Relaxed point defects in CO2 (Pa-3)

Each is one defect in a periodic cell, named by the atoms that it adds and removes. Nearby atoms may have rearranged, and its site needn't be the most stable one. Unless it was free, the lattice is the bulk crystal's, which may come from another functional.

One interstitial Cu atom (C32CuO64, charge -2, atomic moments summing to 0.7 μB), loosely relaxed in r2SCAN+rVV10:
97
Lattice="10.8845 0 0 0 10.8845 0 0 0 10.8845" pbc="T T T"
C 8.142 2.778 0.008
C 5.331 10.783 0.052
O 2.104 8.266 0.196
C 1.237 6.031 0.414
O 0.628 0.549 0.542
O 5.967 6.111 0.609
O 7.51 8.836 0.637
O 2.089 3.169 0.651
O 7.417 3.37 0.702
O 5.959 0.584 0.762
O 1.215 5.65 1.699
O 10.095 3.401 1.817
Cu 2.128 9.171 1.809
O 10.344 9.064 1.944
O 8.774 0.705 1.959
O 4.738 3.258 2.031
O 8.78 6.29 1.967
O 4.747 8.789 2.001
O 3.142 0.335 2.117
O 3.368 6.365 2.083
C 10.85 2.866 2.528
C 8.207 5.54 2.649
C 2.425 5.728 2.571
C 0.345 8.615 2.642
C 8.158 10.85 2.618
C 5.462 2.657 2.717
C 5.352 8.037 2.659
C 2.471 10.669 3
O 0.698 2.302 3.24
O 7.624 4.789 3.329
O 6.014 7.344 3.325
O 7.526 10.127 3.281
O 6.2 2.055 3.396
O 2.226 5.124 3.621
O 0.634 7.949 3.61
O 2.108 10.782 4.151
O 10.296 4.859 4.504
O 3.549 2.304 4.591
O 4.915 10.287 4.722
O 10.085 10.41 4.735
O 8.871 2.196 4.752
O 4.985 4.757 4.757
O 8.715 7.525 4.757
O 3.434 7.781 4.795
C 2.707 2.814 5.215
C 0.115 5.497 5.187
C 5.512 0.118 5.418
C 8.218 2.879 5.436
C 5.539 5.525 5.431
C 8.054 8.243 5.392
C 10.737 0.121 5.498
C 2.673 8.304 5.505
O 1.875 3.292 5.879
O 0.741 6.134 5.936
O 7.39 8.964 6.03
O 6.119 0.831 6.119
O 7.564 3.554 6.129
O 6.109 6.284 6.118
O 1.932 8.837 6.233
O 0.47 0.728 6.28
O 3.402 5.979 7.312
O 3.386 0.609 7.38
O 8.828 6.196 7.44
O 10.02 8.947 7.351
O 8.705 0.778 7.512
O 4.817 3.341 7.465
O 10.227 3.546 7.57
O 4.584 8.747 7.603
C 10.78 8.259 7.921
C 2.78 5.229 7.957
C 2.646 0.031 8.078
C 8.049 0.042 8.136
C 5.479 2.689 8.168
C 10.869 2.823 8.225
C 8.275 5.513 8.205
C 5.273 8.069 8.256
O 2.163 4.417 8.524
O 0.643 7.576 8.487
O 7.387 10.197 8.762
O 1.909 10.345 8.776
O 6.152 2.036 8.865
O 0.609 2.088 8.879
O 6 7.41 8.887
O 7.714 4.821 8.961
O 3.16 6.622 9.995
O 8.806 7.514 10.101
O 10.027 10.25 10.07
O 3.432 1.844 10.163
O 8.857 2.181 10.189
O 4.719 10.104 10.215
O 4.9 4.445 10.258
O 0.361 5.671 10.532
C 2.306 7.026 10.79
C 8.162 8.171 10.816
C 10.771 10.833 10.756
C 2.76 2.507 10.854
C 5.403 5.296 10.879

One interstitial Cu atom (C32CuO64, atomic moments summing to 0.7 μB), relaxed in r2SCAN+rVV10:
97
Lattice="10.8845 0 0 0 10.8845 0 0 0 10.8845" pbc="T T T"
C 10.791 5.546 0.006
C 2.678 8.054 0.001
C 2.528 3.047 0.091
C 8.26 8.173 0.116
O 5.867 0.293 0.426
O 0.701 0.718 0.636
O 7.342 3.246 0.648
O 6.17 6.149 0.647
O 0.55 6.263 0.665
O 2.193 8.846 0.711
O 1.811 3.621 0.798
O 7.761 8.835 0.936
O 8.752 0.655 2.016
O 3.303 0.763 1.962
O 4.662 3.391 1.963
O 10.054 3.361 2.072
O 8.858 6.133 2.065
O 3.383 6.177 2.111
O 10.38 8.936 2.074
O 4.695 8.963 2.368
C 5.341 2.718 2.636
C 8.094 0.026 2.749
C 2.679 0.081 2.678
C 10.772 2.728 2.742
C 8.164 5.449 2.708
C 2.715 5.515 2.804
C 0.113 8.227 2.765
C 5.431 8.221 2.884
O 6.019 2.045 3.304
O 7.473 4.759 3.349
O 0.614 2.096 3.402
O 6.167 7.476 3.402
O 2.052 10.29 3.391
O 2.046 4.843 3.484
O 0.732 7.515 3.454
O 7.437 10.286 3.483
O 4.768 4.756 4.639
O 8.813 2.031 4.729
O 3.343 2.046 4.768
O 10.188 4.769 4.758
O 3.446 7.517 4.843
O 8.871 7.516 4.772
O 10.238 10.237 4.785
O 4.698 10.277 4.937
C 5.457 5.425 5.304
C 8.167 2.721 5.414
C 10.854 5.445 5.439
C 8.177 8.176 5.439
C 0.023 0.025 5.466
C 2.695 2.718 5.469
C 2.741 8.188 5.491
C 5.408 0.071 5.564
O 6.145 6.089 5.972
O 0.69 0.702 6.144
O 7.52 3.41 6.099
O 0.636 6.118 6.121
O 7.482 8.836 6.106
O 2.035 8.855 6.136
O 6.127 0.753 6.183
O 2.052 3.399 6.165
O 4.871 3.537 7.337
O 3.326 6.122 7.449
O 8.836 0.683 7.478
O 10.222 3.372 7.472
O 8.828 6.092 7.484
O 10.186 8.882 7.459
O 4.828 8.821 7.554
O 3.444 0.762 7.651
C 5.402 2.834 8.095
C 8.188 5.378 8.148
C 2.663 5.465 8.146
C 5.476 8.005 8.082
C 10.844 8.189 8.13
C 8.18 10.871 8.148
C 0.006 2.717 8.17
C 3.022 0.049 8.545
O 6.124 7.186 8.6
O 7.551 4.66 8.814
O 2.002 4.797 8.841
O 0.609 7.489 8.8
O 7.52 10.182 8.821
O 0.674 2.067 8.873
O 5.911 2.122 8.876
O 2.21 10.122 8.914
Cu 4.269 0.747 10.01
O 8.812 2.023 10.192
O 4.821 4.829 10.158
O 10.155 4.817 10.237
O 3.162 7.254 10.189
O 8.765 7.51 10.182
O 10.275 10.202 10.189
O 3.255 2.483 10.25
O 5.338 9.026 10.543
C 5.369 10.205 10.732
C 5.497 5.493 10.84
C 0.048 0.015 10.853
C 8.078 2.634 10.864

One interstitial Cu atom (C32CuO64, charge +2, atomic moments summing to 1 μB), loosely relaxed in r2SCAN+rVV10:
97
Lattice="10.8845 0 0 0 10.8845 0 0 0 10.8845" pbc="T T T"
Cu 2.736 0.009 0.001
C 8.258 2.8 0.023
C 10.883 5.624 0
C 5.667 0.078 0.085
C 2.649 2.964 0.054
O 0.719 0.443 0.462
O 2.261 8.852 0.457
O 6.529 0.602 0.642
O 2.087 3.822 0.58
O 6.098 6.017 0.627
O 0.656 6.353 0.637
O 7.368 8.742 0.635
O 7.525 3.423 0.683
O 3.144 0.433 1.873
O 4.714 3.337 2.043
O 10.286 8.844 1.979
O 4.735 8.883 2.008
O 9.08 0.639 2.065
O 10.223 3.444 2.101
O 8.847 6.161 2.053
O 3.363 6.251 2.161
C 8.348 0.009 2.726
C 0.003 2.718 2.726
C 5.449 2.74 2.73
C 8.173 5.485 2.727
C 5.41 8.205 2.687
C 10.88 8.155 2.715
C 2.706 5.525 2.799
C 2.639 10.769 2.801
O 0.691 1.98 3.318
O 6.17 2.108 3.393
O 2.044 4.79 3.419
O 7.496 4.808 3.395
O 0.624 7.492 3.44
O 6.079 7.533 3.361
O 7.605 10.264 3.366
O 2.127 10.223 3.675
O 3.359 2.061 4.522
O 4.876 10.263 4.635
O 4.778 4.769 4.733
O 8.887 2.058 4.762
O 10.218 4.778 4.802
O 8.807 7.499 4.769
O 10.199 10.208 4.786
O 3.354 7.533 4.887
C 2.731 2.727 5.253
C 5.522 0.029 5.361
C 8.212 2.731 5.438
C 5.454 5.443 5.408
C 8.128 8.164 5.446
C 0.001 5.454 5.48
C 10.821 10.867 5.521
C 2.724 8.172 5.63
O 2.103 3.368 5.996
O 6.144 0.687 6.096
O 7.534 3.395 6.117
O 6.122 6.119 6.085
O 7.451 8.837 6.12
O 0.583 0.633 6.246
O 0.677 6.128 6.155
O 2.095 8.836 6.362
O 3.331 0.675 7.206
O 4.83 3.401 7.447
O 8.74 0.629 7.515
O 10.259 3.356 7.526
O 3.411 6.104 7.463
O 8.848 6.085 7.49
O 10.169 8.786 7.487
O 4.762 8.919 7.566
C 2.824 0.13 8.083
C 2.748 5.372 8.084
C 7.997 0 8.156
C 0.047 2.687 8.198
C 5.465 2.739 8.167
C 8.168 5.411 8.158
C 0.009 8.162 8.154
C 5.451 8.181 8.158
O 2.09 4.648 8.723
O 7.491 4.739 8.833
O 6.116 7.456 8.783
O 0.747 7.572 8.845
O 7.266 10.253 8.817
O 0.727 2.011 8.875
O 6.065 2.05 8.897
O 2.324 10.468 9.015
O 4.803 4.543 10.244
O 10.246 4.884 10.249
O 8.818 7.472 10.2
O 9.825 10.294 10.237
O 8.982 2.157 10.253
O 3.368 7.076 10.301
O 3.206 2.05 10.429
O 4.749 10.452 10.42
C 2.811 7.936 10.83
C 10.686 10.816 10.796
C 5.46 5.275 10.878
C 8.088 8.096 10.862

One interstitial Na atom (C32NaO64, charge -1), loosely relaxed in r2SCAN+rVV10:
97
Lattice="10.8845 0 0 0 10.8845 0 0 0 10.8845" pbc="T T T"
C 10.792 5.671 0.034
C 2.943 8.164 0.049
C 2.674 2.651 0.093
C 7.312 8.567 0.313
O 6.765 10.862 0.437
O 1.98 3.454 0.569
O 6.046 5.717 0.561
O 0.775 0.648 0.693
O 7.235 2.942 0.659
O 0.666 6.297 0.663
O 2.487 9.042 0.676
Na 4.429 10.831 0.674
O 7.124 8.066 1.547
O 5.03 9.007 1.939
O 9.054 0.735 2.008
O 4.595 3.379 2.026
O 10.234 3.391 2.014
O 10.287 8.908 2.013
O 9.043 6.033 2.103
O 3.304 6.2 2.083
O 3.239 0.718 2.426
C 5.915 8.271 2.403
C 8.241 0.161 2.624
C 0.004 2.723 2.709
C 5.328 2.814 2.739
C 8.219 5.452 2.686
C 10.856 8.177 2.72
C 2.651 5.507 2.752
C 2.588 10.845 3.035
O 7.422 4.829 3.273
O 7.477 10.491 3.308
O 0.671 2.059 3.402
O 6.046 2.222 3.441
O 1.991 4.799 3.412
O 0.56 7.457 3.428
O 6.038 7.634 3.445
O 1.915 10.112 3.633
O 8.831 2.178 4.639
O 4.731 4.919 4.554
O 8.774 7.452 4.696
O 3.364 2.205 4.827
O 10.174 4.795 4.824
O 4.645 10.316 4.807
O 10.14 10.306 4.832
O 3.232 7.464 4.882
C 5.444 5.555 5.227
C 8.013 8.16 5.231
C 5.421 0.067 5.399
C 8.176 2.821 5.359
C 10.865 0.071 5.475
C 2.682 2.865 5.504
C 10.795 5.516 5.5
C 2.638 8.171 5.59
O 7.307 8.882 5.813
O 6.149 6.146 5.941
O 6.185 0.724 5.991
O 0.715 0.722 6.109
O 7.525 3.467 6.08
O 1.995 3.52 6.183
O 0.539 6.224 6.181
O 2.03 8.88 6.297
O 8.953 0.915 7.327
O 4.8 3.417 7.307
O 10.127 8.922 7.431
O 3.475 0.719 7.462
O 3.29 6.126 7.497
O 4.766 8.816 7.471
O 10.241 3.517 7.61
O 8.742 6.236 7.653
C 8.265 0.116 7.843
C 5.455 2.747 8.007
C 5.38 8.03 8.084
C 2.919 0.007 8.2
C 0.036 2.802 8.231
C 2.585 5.499 8.182
C 10.728 8.269 8.189
C 8.094 5.486 8.269
O 7.587 10.207 8.348
O 5.969 7.174 8.615
O 6.096 2.074 8.711
O 0.726 2.089 8.849
O 7.457 4.715 8.872
O 1.875 4.867 8.861
O 0.466 7.619 8.932
O 2.346 10.205 8.95
O 5.462 9.559 10.029
O 8.855 2.023 10.136
O 4.591 4.538 10.052
O 10.336 10.311 10.092
O 10.053 5.026 10.288
O 3.361 7.291 10.287
O 3.372 1.838 10.505
O 8.198 8.132 10.48
C 5.323 5.135 10.747
C 0.105 0.035 10.837
C 8.035 2.462 10.841
C 6.445 9.757 10.795

One interstitial Na atom (C32NaO64, atomic moments summing to 0.8 μB), loosely relaxed in r2SCAN+rVV10:
97
Lattice="10.8845 0 0 0 10.8845 0 0 0 10.8845" pbc="T T T"
C 2.696 2.783 0.028
C 10.865 5.589 0.009
C 7.687 8.561 0.286
Na 4.106 10.787 0.327
O 6.585 10.847 0.423
O 1.995 3.548 0.55
O 6.072 5.961 0.61
O 2.394 8.889 0.605
O 0.847 0.659 0.657
O 7.298 3.055 0.683
O 0.711 6.219 0.668
O 7.571 8.339 1.483
O 10.448 8.913 1.89
O 10.175 3.321 1.987
O 4.629 3.421 2.023
O 9.04 5.98 2.013
O 8.984 0.588 2.05
O 3.34 6.258 2.141
O 4.717 9.057 2.227
O 3.272 0.715 2.29
C 8.206 5.459 2.638
C 8.189 0.073 2.734
C 10.862 2.686 2.684
C 5.363 2.83 2.714
C 0.091 8.205 2.652
C 2.662 5.529 2.751
C 5.319 8.313 2.899
C 2.621 0.05 3.002
O 7.38 4.922 3.267
O 0.673 2.052 3.376
O 6.086 2.221 3.396
O 1.985 4.794 3.355
O 0.638 7.508 3.414
O 7.409 10.457 3.442
O 5.876 7.566 3.596
O 1.971 10.266 3.694
O 3.365 2.142 4.739
O 8.852 2.137 4.674
O 4.67 4.821 4.66
O 8.801 7.486 4.706
O 10.162 4.801 4.778
O 4.736 10.298 4.817
O 10.132 10.262 4.82
O 3.223 7.62 4.886
C 5.421 5.429 5.318
C 8.084 8.164 5.33
C 5.454 0.108 5.421
C 2.69 2.814 5.414
C 8.197 2.796 5.38
C 10.822 0.051 5.477
C 10.8 5.502 5.46
C 2.606 8.243 5.655
O 6.158 0.812 6.029
O 6.168 6.031 5.978
O 7.371 8.844 5.955
O 0.641 0.721 6.126
O 2.015 3.48 6.093
O 7.54 3.454 6.085
O 0.558 6.196 6.144
O 1.986 8.873 6.419
O 3.399 0.711 7.28
O 8.906 0.838 7.389
O 4.781 3.448 7.386
O 3.308 6.101 7.387
O 10.27 3.445 7.531
O 4.788 8.803 7.49
O 9.997 8.87 7.464
O 8.78 6.139 7.588
C 8.122 0.145 7.913
C 5.402 7.962 8.025
C 5.422 2.776 8.095
C 2.638 5.439 8.075
C 2.998 0.085 8.175
C 0.071 2.758 8.178
C 8.148 5.41 8.244
C 10.63 8.251 8.224
O 7.334 10.345 8.425
O 5.998 7.099 8.53
O 0.763 2.074 8.826
O 6.042 2.091 8.808
O 1.967 4.778 8.764
O 7.522 4.672 8.897
O 0.402 7.638 8.971
O 2.612 10.362 9.098
O 10.38 10.39 10.027
O 4.721 4.639 10.125
O 8.882 2.062 10.17
O 10.145 4.95 10.235
O 3.201 7.154 10.153
O 8.324 8.274 10.179
O 5.419 9.168 10.3
O 3.403 2.004 10.395
C 0.162 0.082 10.787
C 5.402 5.302 10.807
C 2.795 8.012 10.823
C 6.377 9.726 10.844
C 8.087 2.552 10.869

One interstitial P atom (C32O64P, charge -3), loosely relaxed in r2SCAN+rVV10:
97
Lattice="10.8845 0 0 0 10.8845 0 0 0 10.8845" pbc="T T T"
C 2.669 3.017 0.009
C 0.068 10.746 0.019
C 10.791 5.483 0.071
C 8.182 8.17 0.166
O 1.763 8.783 0.475
O 0.663 0.657 0.639
O 7.284 3.145 0.632
O 6.062 6.368 0.623
O 1.921 3.395 0.828
O 0.56 6.035 0.858
O 7.763 8.747 1.087
O 10.065 3.32 1.923
O 8.692 0.626 1.959
O 4.71 3.432 2.027
O 8.763 6.061 1.994
O 3.454 6.04 2.223
O 10.353 8.875 2.168
O 4.717 8.935 2.289
O 3.432 0.902 2.453
C 10.782 2.68 2.586
C 8.057 5.382 2.623
C 8.019 0.004 2.68
C 5.366 2.725 2.68
C 0.246 8.202 2.714
C 5.442 8.186 2.805
C 2.725 0.113 2.934
C 2.723 5.396 2.857
O 0.601 2.049 3.266
O 6.032 2.031 3.342
O 7.365 4.69 3.26
O 6.17 7.44 3.336
O 0.968 7.516 3.326
O 2.013 10.224 3.441
O 7.357 10.285 3.426
O 1.995 4.739 3.498
O 8.767 2.061 4.567
O 10.125 4.734 4.676
O 8.913 7.443 4.729
O 10.173 10.236 4.727
O 4.692 4.701 4.795
O 3.644 7.456 4.949
O 3.41 2.019 5.103
O 4.585 10.197 5.15
C 10.862 0.088 5.32
C 8.108 2.692 5.296
C 5.469 5.361 5.368
C 10.805 5.392 5.364
C 8.23 8.155 5.361
C 2.891 8.097 5.574
C 2.75 2.644 5.832
C 5.322 10.822 5.802
O 0.653 0.84 5.894
O 6.262 6.006 5.921
O 7.451 3.335 6.011
O 0.597 6.047 6.046
O 7.55 8.866 5.979
O 2.105 8.725 6.156
O 6.113 0.598 6.353
O 2.072 3.323 6.496
O 8.924 0.955 7.255
O 10.299 9.031 7.353
O 4.798 3.443 7.459
O 10.194 3.586 7.453
O 8.696 6.311 7.511
O 3.268 6.179 7.562
O 4.946 8.843 7.73
C 8.442 0.133 7.94
O 3.524 0.699 7.853
C 0.033 8.345 8.07
C 5.445 2.784 8.174
C 10.811 2.98 8.243
C 8.094 5.561 8.173
C 2.626 5.649 8.375
O 1.639 10.521 8.538
O 6.005 7.061 8.642
C 5.548 8.21 8.595
O 7.969 10.202 8.613
C 2.841 10.865 8.622
O 7.558 4.749 8.817
O 0.604 7.595 8.753
O 6.138 2.169 8.878
O 0.53 2.381 9.034
O 1.954 5.069 9.136
O 5.954 8.981 9.816
O 8.747 1.975 10.127
O 3.413 2.652 10.084
O 4.754 5.024 10.124
O 10.119 4.914 10.185
O 8.652 7.559 10.175
C 5.392 10.128 10.243
O 3.407 7.599 10.349
O 10.243 10.033 10.314
P 3.56 10.383 10.336
C 2.833 8.655 10.696
O 6.127 0.051 10.817
C 8.001 2.547 10.815
C 5.398 5.757 10.761

One interstitial P atom (C32O64P, charge -1), loosely relaxed in r2SCAN+rVV10:
97
Lattice="10.8845 0 0 0 10.8845 0 0 0 10.8845" pbc="T T T"
C 5.376 0.109 -0.001
C 2.845 2.408 0.018
C 0.014 5.27 0.003
C 8.126 8.055 0.019
C 2.69 8.207 0.04
P 0.645 1.244 0.38
O 6.104 0.692 0.702
O 2.132 3.215 0.658
O 7.467 3.444 0.717
O 0.634 5.998 0.672
O 7.518 8.803 0.678
O 6.109 6.124 0.76
O 2.043 8.781 0.824
O 3.337 6.069 1.865
O 4.794 8.795 2.016
O 8.784 0.701 2.065
O 8.786 6.1 2.088
O 10.165 3.515 2.22
O 10.111 8.766 2.158
O 3.461 0.664 2.252
O 4.806 3.566 2.257
C 2.689 5.378 2.548
C 8.11 0.006 2.716
C 5.459 8.141 2.717
C 5.448 2.778 2.823
C 8.116 5.429 2.768
C 10.837 8.099 2.777
C 2.705 10.88 2.837
C 10.858 2.836 2.868
O 2.047 4.73 3.277
O 6.096 1.995 3.406
O 0.677 7.427 3.405
O 6.123 7.489 3.424
O 1.966 10.203 3.443
O 7.441 10.195 3.376
O 0.641 2.159 3.549
O 7.447 4.764 3.458
O 3.408 7.432 4.703
O 8.766 2.069 4.827
O 10.157 4.837 4.772
O 8.807 7.497 4.788
O 4.717 10.164 4.767
O 10.124 10.192 4.761
O 3.412 2.029 4.923
O 4.715 4.758 4.915
C 2.709 8.095 5.364
C 5.402 10.843 5.427
C 10.871 10.836 5.388
C 8.047 2.73 5.466
C 2.698 2.78 5.461
C 5.398 5.467 5.54
C 10.838 5.498 5.451
C 8.134 8.18 5.454
O 0.729 0.595 6.016
O 1.984 3.532 5.996
O 2.013 8.758 6.024
O 6.088 0.631 6.089
O 7.329 3.394 6.105
O 0.631 6.159 6.134
O 7.46 8.861 6.121
O 6.088 6.178 6.16
O 10.014 3.504 7.41
O 8.857 0.669 7.474
O 3.383 6.18 7.484
O 8.769 6.163 7.471
O 10.185 8.818 7.46
O 4.744 8.88 7.469
O 4.579 3.397 7.631
O 3.366 0.707 7.662
C 10.847 2.838 7.893
C 10.813 8.109 8.145
C 8.205 -0.001 8.174
C 5.316 2.688 8.198
C 2.698 5.511 8.159
C 8.122 5.468 8.152
C 5.417 8.241 8.177
C 2.671 10.81 8.179
O 0.794 2.173 8.361
O 6.098 1.987 8.703
O 1.977 10 8.655
O 2.006 4.849 8.822
O 7.471 4.776 8.829
O 0.554 7.394 8.821
O 6.097 7.602 8.878
O 7.554 10.205 8.865
O 4.773 5.116 10.016
O 8.554 2.001 10.122
O 3.337 7.634 10.138
O 10.25 4.571 10.212
O 8.726 7.304 10.241
O 4.693 10.339 10.197
O 10.254 9.775 10.326
O 4.011 2.427 10.508
O 2.16 1.169 10.599
C 0.016 10.702 10.649
C 5.434 5.612 10.834
C 8.007 2.719 10.86

One interstitial P atom (C32O64P, charge +1), loosely relaxed in r2SCAN+rVV10:
97
Lattice="10.8845 0 0 0 10.8845 0 0 0 10.8845" pbc="T T T"
P 1.64 0.49 0.03
C 8.252 2.689 0.003
C 10.854 5.57 0.043
C 2.823 3.238 0.108
C 2.714 8.204 0.087
O 6.224 0.584 0.592
O 0.56 6.377 0.646
O 7.334 8.691 0.643
O 7.561 3.336 0.682
O 2.242 4.046 0.702
O 6.147 6.051 0.704
O 2.048 8.956 0.703
O 0.939 1.212 1.067
O 8.899 0.697 2.022
O 4.81 3.44 2.034
O 4.739 8.824 2.035
O 10.202 8.878 1.972
O 8.832 6.137 2.067
O 3.568 0.602 2.159
O 10.265 3.48 2.186
O 3.365 6.245 2.167
C 8.212 0.022 2.682
C 5.483 2.76 2.705
C 8.165 5.451 2.738
C 5.427 8.163 2.711
C 10.84 8.223 2.701
C 2.89 0.019 2.917
C 10.869 2.829 2.942
C 2.71 5.568 2.856
O 7.524 10.226 3.337
O 6.149 2.072 3.37
O 7.496 4.767 3.405
O 6.111 7.503 3.385
O 0.609 7.578 3.42
O 2.049 4.884 3.533
O 2.179 10.315 3.625
O 0.601 2.178 3.69
O 3.417 2.105 4.704
O 4.857 10.196 4.716
O 10.209 10.213 4.705
O 8.784 2.015 4.792
O 4.8 4.767 4.762
O 3.424 7.465 4.772
O 8.812 7.473 4.753
O 10.148 4.734 4.883
C 5.504 0.011 5.39
C 2.734 2.722 5.422
C 5.467 5.441 5.443
C 2.703 8.111 5.422
C 8.128 8.151 5.411
C 8.139 2.708 5.474
C 10.858 5.418 5.505
C 10.832 10.844 5.462
O 6.141 0.711 6.072
O 2.053 3.332 6.148
O 0.684 6.101 6.132
O 6.13 6.115 6.127
O 1.983 8.762 6.069
O 7.45 8.832 6.074
O 0.574 0.586 6.224
O 7.496 3.398 6.163
O 3.414 0.524 7.251
O 10.162 8.71 7.412
O 4.72 8.76 7.449
O 8.719 0.586 7.496
O 4.748 3.387 7.47
O 8.866 6.019 7.49
O 3.364 6.1 7.493
O 10.264 3.267 7.623
C 2.76 10.685 7.883
C 2.697 5.38 8.121
C 10.848 8.03 8.068
C 5.386 8.091 8.136
C 7.913 10.85 8.068
C 0.058 2.563 8.245
C 5.422 2.735 8.164
C 8.177 5.372 8.175
O 2.101 9.98 8.548
O 7.135 10.219 8.667
O 2.029 4.665 8.76
O 0.647 7.39 8.766
O 6.047 7.429 8.833
O 0.753 1.849 8.867
O 6.082 2.076 8.866
O 7.493 4.725 8.865
O 9.55 10.089 10.141
O 8.939 2.038 10.201
O 4.787 4.811 10.155
O 8.724 7.364 10.203
O 10.274 4.761 10.318
C 10.649 10.303 10.26
O 4.563 10.37 10.255
O 3.354 2.371 10.403
O 3.36 7.462 10.36
C 5.402 0.031 10.865
C 5.471 5.428 10.873
C 8.018 8.011 10.872

One interstitial P atom (C32O64P, charge -2, atomic moments summing to 0.6 μB), loosely relaxed in r2SCAN+rVV10:
97
Lattice="10.8845 0 0 0 10.8845 0 0 0 10.8845" pbc="T T T"
C 2.654 2.956 0.008
C 10.824 5.531 0.028
C 8.287 8.104 0.289
O 5.999 10.88 0.283
O 0.688 0.757 0.561
O 7.286 3.189 0.646
O 1.967 8.928 0.649
O 1.927 3.501 0.744
O 6.105 6.212 0.682
O 0.585 6.154 0.769
O 7.853 8.643 1.226
O 10.082 3.333 1.936
O 8.707 0.612 1.962
O 3.38 0.72 2.049
O 4.665 3.38 2.026
O 8.83 6.014 2.059
O 10.446 8.922 2.148
O 3.474 6.053 2.225
O 4.75 8.895 2.258
C 10.81 2.691 2.583
C 2.72 0.027 2.716
C 8.038 0.003 2.699
C 5.329 2.666 2.664
C 8.107 5.35 2.685
C 2.73 5.404 2.841
C 0.26 8.214 2.751
C 5.447 8.158 2.828
O 0.644 2.052 3.241
O 6.001 1.964 3.31
O 7.393 4.674 3.315
O 6.148 7.426 3.411
O 0.917 7.497 3.4
O 2.068 10.241 3.415
O 1.99 4.745 3.462
O 7.382 10.293 3.458
O 8.776 2.098 4.583
O 10.161 4.781 4.698
O 10.181 10.235 4.747
O 4.704 4.71 4.788
O 8.854 7.489 4.761
O 3.376 2.055 4.852
O 3.544 7.487 4.911
O 4.672 10.173 5.083
C 10.877 0.105 5.309
C 8.132 2.729 5.325
C 5.458 5.368 5.393
C 10.818 5.451 5.394
C 8.151 8.171 5.399
C 2.794 8.14 5.525
C 2.732 2.708 5.574
C 5.387 10.883 5.669
O 0.675 0.87 5.857
O 6.222 6.014 5.985
O 7.45 8.857 6.027
O 7.488 3.365 6.059
O 0.588 6.117 6.09
O 2.031 8.789 6.12
O 6.137 0.711 6.211
O 2.083 3.395 6.258
O 8.983 0.934 7.293
O 10.203 3.624 7.426
O 10.195 8.947 7.405
O 4.763 3.432 7.489
O 3.325 6.201 7.516
O 3.41 0.74 7.558
O 8.721 6.256 7.562
C 8.397 0.183 7.974
C 10.87 8.307 8.112
C 5.386 2.729 8.182
C 10.839 3.007 8.189
C 8.095 5.519 8.215
C 2.718 0.079 8.332
C 2.68 5.611 8.285
O 4.604 8.922 8.307
O 1.538 10.641 8.452
O 6.069 7.217 8.617
O 7.814 10.325 8.649
O 0.64 7.635 8.803
O 6.034 2.049 8.873
O 7.51 4.739 8.857
C 5.52 8.27 8.883
O 0.579 2.395 8.955
O 2.017 4.992 9.023
P 3.665 10.167 9.914
O 8.751 2.023 10.139
O 6.054 8.933 10.059
O 3.383 2.416 10.166
O 4.768 4.91 10.166
O 10.164 4.898 10.183
O 8.749 7.54 10.262
O 10.251 10.094 10.303
C 5.447 10.092 10.426
O 3.394 7.491 10.478
C 8.011 2.6 10.831
C 5.425 5.589 10.848
C 2.88 8.579 10.761
C 0.058 10.847 10.864

One interstitial P atom (C32O64P, atomic moments summing to 0.6 μB), loosely relaxed in r2SCAN+rVV10:
97
Lattice="10.8845 0 0 0 10.8845 0 0 0 10.8845" pbc="T T T"
C 10.832 5.415 0.03
C 8.085 8.038 0.009
C 2.872 3.095 0.055
C 2.797 7.9 0.105
P 1.34 0.326 0.169
O 6.139 0.605 0.603
O 2.287 3.912 0.642
O 7.553 3.343 0.69
O 0.545 6.147 0.713
O 6.154 6.087 0.699
O 7.414 8.726 0.67
O 2.161 8.471 0.899
O 0.903 1.443 1.056
O 8.838 0.692 2.03
O 10.191 8.798 2.033
O 4.853 3.426 2.054
O 3.486 6.11 2.134
O 8.794 6.118 2.08
O 4.831 8.823 2.064
O 3.636 0.675 2.236
O 10.197 3.501 2.181
C 8.17 0.001 2.691
C 5.501 2.727 2.727
C 5.495 8.146 2.743
C 10.866 8.152 2.733
C 8.137 5.426 2.751
C 2.778 5.473 2.807
C 2.857 0.064 2.855
C 10.827 2.849 2.916
O 6.148 2.028 3.401
O 7.476 4.738 3.422
O 0.659 7.508 3.431
O 6.157 7.467 3.423
O 7.501 10.194 3.353
O 2.072 4.835 3.483
O 2.072 10.327 3.454
O 0.557 2.226 3.688
O 3.444 7.468 4.72
O 10.186 10.235 4.727
O 8.763 2.03 4.821
O 3.386 2.076 4.812
O 4.789 4.759 4.789
O 10.142 4.83 4.807
O 8.844 7.515 4.757
O 4.767 10.198 4.78
C 2.714 8.129 5.347
C 5.424 0.012 5.445
C 8.152 8.189 5.411
C 10.852 10.876 5.439
C 2.698 2.748 5.474
C 8.096 2.723 5.481
C 5.459 5.441 5.457
C 10.855 5.475 5.468
O 1.987 8.792 5.972
O 6.079 0.709 6.113
O 2.016 3.421 6.138
O 7.428 3.414 6.143
O 0.681 6.122 6.13
O 6.129 6.122 6.127
O 7.461 8.863 6.067
O 0.632 0.628 6.156
O 3.408 6.143 7.412
O 3.377 0.618 7.484
O 8.757 0.645 7.48
O 4.704 3.395 7.486
O 10.141 3.41 7.465
O 8.826 6.113 7.472
O 4.745 8.802 7.454
O 10.172 8.777 7.45
C 2.691 10.711 7.996
C 7.991 0.004 8.084
C 0.016 2.775 8.084
C 2.73 5.482 8.094
C 5.422 8.139 8.136
C 10.82 8.08 8.126
C 5.387 2.738 8.167
C 8.173 5.428 8.155
O 2.007 9.918 8.513
O 0.779 2.141 8.697
O 7.234 10.244 8.694
O 6.069 2.079 8.848
O 7.518 4.746 8.838
O 2.051 4.824 8.777
O 0.581 7.401 8.822
O 6.1 7.478 8.817
O 8.854 2.033 10.148
O 4.887 4.77 10.134
O 10.234 4.69 10.222
O 3.431 7.332 10.191
O 8.764 7.362 10.227
O 9.65 10.089 10.154
O 4.642 10.217 10.225
O 3.46 2.278 10.346
C 10.647 10.537 10.527
C 8.207 2.688 10.864
C 5.521 5.426 10.859
C 5.391 10.854 10.857
